Relaxed structures: Fm-3m Co(111) on Pnnm OsSb2(110)

11 cells of Co(111) on 2 of OsSb2(110), with [2-31] along [001]; the film is strained by +2.3% and −3.3% in the plane and +0.5% along its normal. The learned potential PET-MAD placed the film on the substrate, for up to three pairs of terminations. DFT then relaxed up to 6 Å on each side of the interface, with the rest of the substrate held and the rest of the film rigid, and the same atoms of each slab alone.

The interface (Co66Os20Sb40), relaxed in r2SCAN+rVV10:
126
Lattice="6.4512 0 0 0 8.9629 0 0 0 46.08" pbc="T T F"
Sb 3.223 3.891 6.538
Sb 6.449 3.891 6.538
Sb 1.611 8.832 7.487
Sb 4.837 8.832 7.487
Os 1.609 2.426 8.174
Os 4.834 2.426 8.174
Os 3.223 6.877 8.27
Os 6.449 6.877 8.27
Sb 1.613 4.96 9.09
Sb 4.838 4.96 9.09
Sb 0 1.857 10.225
Sb 3.225 1.857 10.225
Sb 3.224 7.958 10.638
Sb 6.45 7.958 10.638
Sb 1.613 4.855 11.909
Sb 4.838 4.855 11.909
Os 0 2.887 12.697
Os 3.226 2.887 12.697
Os 1.613 7.368 12.697
Os 4.838 7.368 12.697
Sb 1.613 0.919 13.486
Sb 4.838 0.919 13.486
Sb 0 6.819 14.745
Sb 3.226 6.819 14.745
Sb 0 3.968 15.1
Sb 3.226 3.968 15.1
Sb 1.613 0.905 16.359
Sb 4.838 0.905 16.359
Os 1.613 3.418 17.147
Os 4.838 3.418 17.147
Os 0 7.9 17.147
Os 3.226 7.9 17.147
Sb 1.613 5.932 17.936
Sb 4.838 5.932 17.936
Sb 0 2.869 19.195
Sb 3.226 2.869 19.195
Sb 0 0.018 19.55
Sb 3.226 0.018 19.55
Sb 1.613 5.918 20.809
Sb 4.838 5.918 20.809
Os 0 3.95 21.597
Os 3.226 3.95 21.597
Os 1.613 8.431 21.597
Os 4.838 8.431 21.597
Sb 1.613 1.982 22.386
Sb 4.838 1.982 22.386
Sb 6.44 7.836 23.701
Sb 3.218 7.867 23.708
Sb 3.217 5.001 24.032
Sb 6.425 4.97 24.074
Sb 1.559 1.824 25.109
Sb 4.825 1.842 25.13
Os 1.643 4.349 26.027
Os 3.195 0.037 26.125
Os 4.761 4.357 26.075
Os 6.412 8.945 26.082
Sb 1.587 6.899 27.006
Sb 4.815 6.951 27.056
Sb 3.147 2.675 27.494
Sb 6.441 2.903 27.553
Co 1.014 0.196 29.306
Co 2.196 5.094 29.349
Co 2.802 7.564 29.294
Co 5.137 8.354 29.346
Co 3.368 0.997 29.405
Co 4.57 5.896 29.409
Co 0.44 6.752 29.398
Co 5.719 1.761 29.574
Co 1.613 2.658 29.571
Co 4.05 3.525 29.586
Co 6.312 4.32 29.59
Co 3.594 4.893 31.438
Co 1.848 6.508 31.354
Co 4.178 7.32 31.362
Co 0.073 8.149 31.372
Co 2.407 8.93 31.365
Co 4.738 0.767 31.452
Co 0.683 1.589 31.473
Co 3.036 2.416 31.463
Co 5.392 3.236 31.516
Co 1.293 4.084 31.463
Co 5.944 5.713 31.458
Co 3.255 6.26 33.438
Co 5.596 7.079 33.437
Co 1.488 7.876 33.425
Co 3.826 8.68 33.448
Co 6.184 0.537 33.459
Co 2.089 1.35 33.459
Co 4.432 2.162 33.475
Co 0.339 2.987 33.479
Co 2.681 3.8 33.473
Co 5.018 4.626 33.473
Co 0.918 5.447 33.456
Co 1.159 0.309 35.477
Co 3.505 1.124 35.477
Co 5.851 1.939 35.477
Co 1.745 2.754 35.477
Co 4.091 3.569 35.477
Co 6.437 4.384 35.477
Co 2.332 5.198 35.477
Co 4.678 6.013 35.477
Co 0.573 6.828 35.477
Co 2.918 7.643 35.477
Co 5.264 8.458 35.477
Co 2.527 0.038 37.51
Co 4.873 0.853 37.51
Co 0.768 1.668 37.51
Co 3.114 2.482 37.51
Co 5.46 3.297 37.51
Co 1.355 4.112 37.51
Co 3.7 4.927 37.51
Co 6.046 5.742 37.51
Co 1.941 6.556 37.51
Co 4.287 7.371 37.51
Co 0.182 8.186 37.51
Co 6.242 0.581 39.542
Co 2.136 1.396 39.542
Co 4.482 2.211 39.542
Co 0.377 3.026 39.542
Co 2.723 3.84 39.542
Co 5.069 4.655 39.542
Co 0.964 5.47 39.542
Co 3.309 6.285 39.542
Co 5.655 7.1 39.542
Co 1.55 7.915 39.542
Co 3.896 8.729 39.542

The strained slab of Fm-3m Co(111) alone (Co66), relaxed in r2SCAN+rVV10:
66
Lattice="6.4512 0 0 0 8.9629 0 0 0 24" pbc="T T F"
Co 0.997 0.188 6.986
Co 3.343 1.003 6.986
Co 5.689 1.818 6.986
Co 1.584 2.633 6.986
Co 3.929 3.448 6.986
Co 6.275 4.263 6.986
Co 2.17 5.077 6.986
Co 4.516 5.892 6.986
Co 0.411 6.707 6.986
Co 2.756 7.522 6.986
Co 5.102 8.337 6.986
Co 4.738 0.747 8.943
Co 0.633 1.562 8.943
Co 2.978 2.377 8.943
Co 5.324 3.192 8.943
Co 1.219 4.006 8.943
Co 3.565 4.821 8.943
Co 5.911 5.636 8.943
Co 1.805 6.451 8.943
Co 4.151 7.266 8.943
Co 0.046 8.081 8.943
Co 2.392 8.895 8.943
Co 6.122 0.49 10.991
Co 2.016 1.305 10.991
Co 4.362 2.12 10.991
Co 0.257 2.935 10.991
Co 2.603 3.75 10.991
Co 4.949 4.564 10.991
Co 0.843 5.379 10.991
Co 3.189 6.194 10.991
Co 5.535 7.009 10.991
Co 1.43 7.824 10.991
Co 3.776 8.639 10.991
Co 1.051 0.227 13.016
Co 3.397 1.042 13.016
Co 5.743 1.856 13.016
Co 1.638 2.671 13.016
Co 3.984 3.486 13.016
Co 6.33 4.301 13.016
Co 2.224 5.116 13.016
Co 4.57 5.93 13.016
Co 0.465 6.745 13.016
Co 2.811 7.56 13.016
Co 5.156 8.375 13.016
Co 4.765 0.77 15.049
Co 0.66 1.585 15.049
Co 3.006 2.4 15.049
Co 5.352 3.214 15.049
Co 1.247 4.029 15.049
Co 3.593 4.844 15.049
Co 5.939 5.659 15.049
Co 1.833 6.474 15.049
Co 4.179 7.288 15.049
Co 0.074 8.103 15.049
Co 2.42 8.918 15.049
Co 6.134 0.498 17.082
Co 2.029 1.313 17.082
Co 4.375 2.128 17.082
Co 0.269 2.943 17.082
Co 2.615 3.757 17.082
Co 4.961 4.572 17.082
Co 0.856 5.387 17.082
Co 3.202 6.202 17.082
Co 5.548 7.017 17.082
Co 1.442 7.832 17.082
Co 3.788 8.646 17.082
